Relaxed crystal structures

Ni5MnO8 (C2/m), relaxed in r2SCAN+U:
{"group": "C2/m", "cell": {"a": 10.022, "b": 5.762, "c": 5.826, "beta": 124.06}, "sites": [["Ni", "2a", 0, 0, 0], ["Ni", "4f", 0.25, 0.25, 0.5], ["Ni", "4i", 0.3758, 0, 0.1339], ["Mn", "2c", 0, 0, 0.5], ["O", "4i", 0.2275, 0, 0.7343], ["O", "4i", 0.2426, 0, 0.2795], ["O", "8j", 0.0179, 0.2319, 0.2834]]}

Ni4O5 (I4/m), relaxed in r2SCAN+U:
{"group": "I4/m", "cell": {"a": 6.364, "c": 4.223}, "sites": [["Ni", "8h", 0.2964, 0.8914, 0], ["O", "2a", 0, 0, 0], ["O", "8h", 0.3915, 0.1778, 0]]}

Ni8O9 (I4/mmm), relaxed in r2SCAN+U:
{"group": "I4/mmm", "cell": {"a": 8.823, "c": 4.087}, "sites": [["Ni", "8h", 0.1605, 0.1605, 0], ["Ni", "8j", 0.1721, 0.5, 0], ["O", "2a", 0, 0, 0], ["O", "8h", 0.3199, 0.3199, 0], ["O", "8i", 0.334, 0, 0]]}

Ni3MnO5 (C2/m), relaxed in r2SCAN+U:
{"group": "C2/m", "cell": {"a": 20.106, "b": 2.937, "c": 6.053, "beta": 98.63}, "sites": [["Ni", "4i", 0.0585, 0, 0.2805], ["Mn", "4i", 0.5906, 0, 0.7966], ["Ni", "4i", 0.1982, 0, 0.1067], ["Ni", "4i", 0.1981, 0, 0.5923], ["O", "4i", 0.4983, 0, 0.2487], ["O", "4i", 0.0973, 0, 0.0047], ["O", "4i", 0.0973, 0, 0.5943], ["O", "4i", 0.6997, 0, 0.3473], ["O", "4i", 0.694, 0, 0.8503]]}

Ni4MnO8 (P1), relaxed in r2SCAN+U:
{"group": "P1", "cell": {"a": 5.619, "b": 5.625, "c": 5.743, "alpha": 60.92, "beta": 60.88, "gamma": 88.56}, "sites": [["Ni", "1a", 0, 0, 0], ["Ni", "1a", 0.0013, 0.0024, 0.5057], ["Ni", "1a", 0.3784, 0.6052, 0.7735], ["Ni", "1a", 0.506, 0.0007, 0.9986], ["Mn", "1a", 0.0001, 0.4886, 0.5095], ["O", "1a", 0.2173, 0.1952, 0.0574], ["O", "1a", 0.2195, 0.239, 0.5084], ["O", "1a", 0.232, 0.7476, 0.5014], ["O", "1a", 0.2348, 0.7507, 0.0452], ["O", "1a", 0.7706, 0.2479, 0.953], ["O", "1a", 0.7819, 0.2523, 0.5025], ["O", "1a", 0.784, 0.7658, 0.491], ["O", "1a", 0.7854, 0.8094, 0.942]]}

Ni6MnO8 (Cm), relaxed in r2SCAN+U:
{"group": "Cm", "cell": {"a": 9.83, "b": 2.923, "c": 10.175, "beta": 101.01}, "sites": [["Mn", "2a", 0.734, 0, 0.113], ["Ni", "2a", 0.4923, 0, 0.2416], ["Ni", "2a", 0.2464, 0, 0.3741], ["Ni", "2a", 0.9983, 0, 0.5011], ["Ni", "2a", 0.7502, 0, 0.6245], ["Ni", "2a", 0.5045, 0, 0.762], ["Ni", "2a", 0.2643, 0, 0.8739], ["O", "2a", 0.3466, 0, 0.0767], ["O", "2a", 0.1294, 0, 0.1817], ["O", "2a", 0.8648, 0, 0.2995], ["O", "2a", 0.6176, 0, 0.428], ["O", "2a", 0.3737, 0, 0.5567], ["O", "2a", 0.1241, 0, 0.6861], ["O", "2a", 0.8757, 0, 0.8029], ["O", "2a", 0.6483, 0, 0.9402]]}
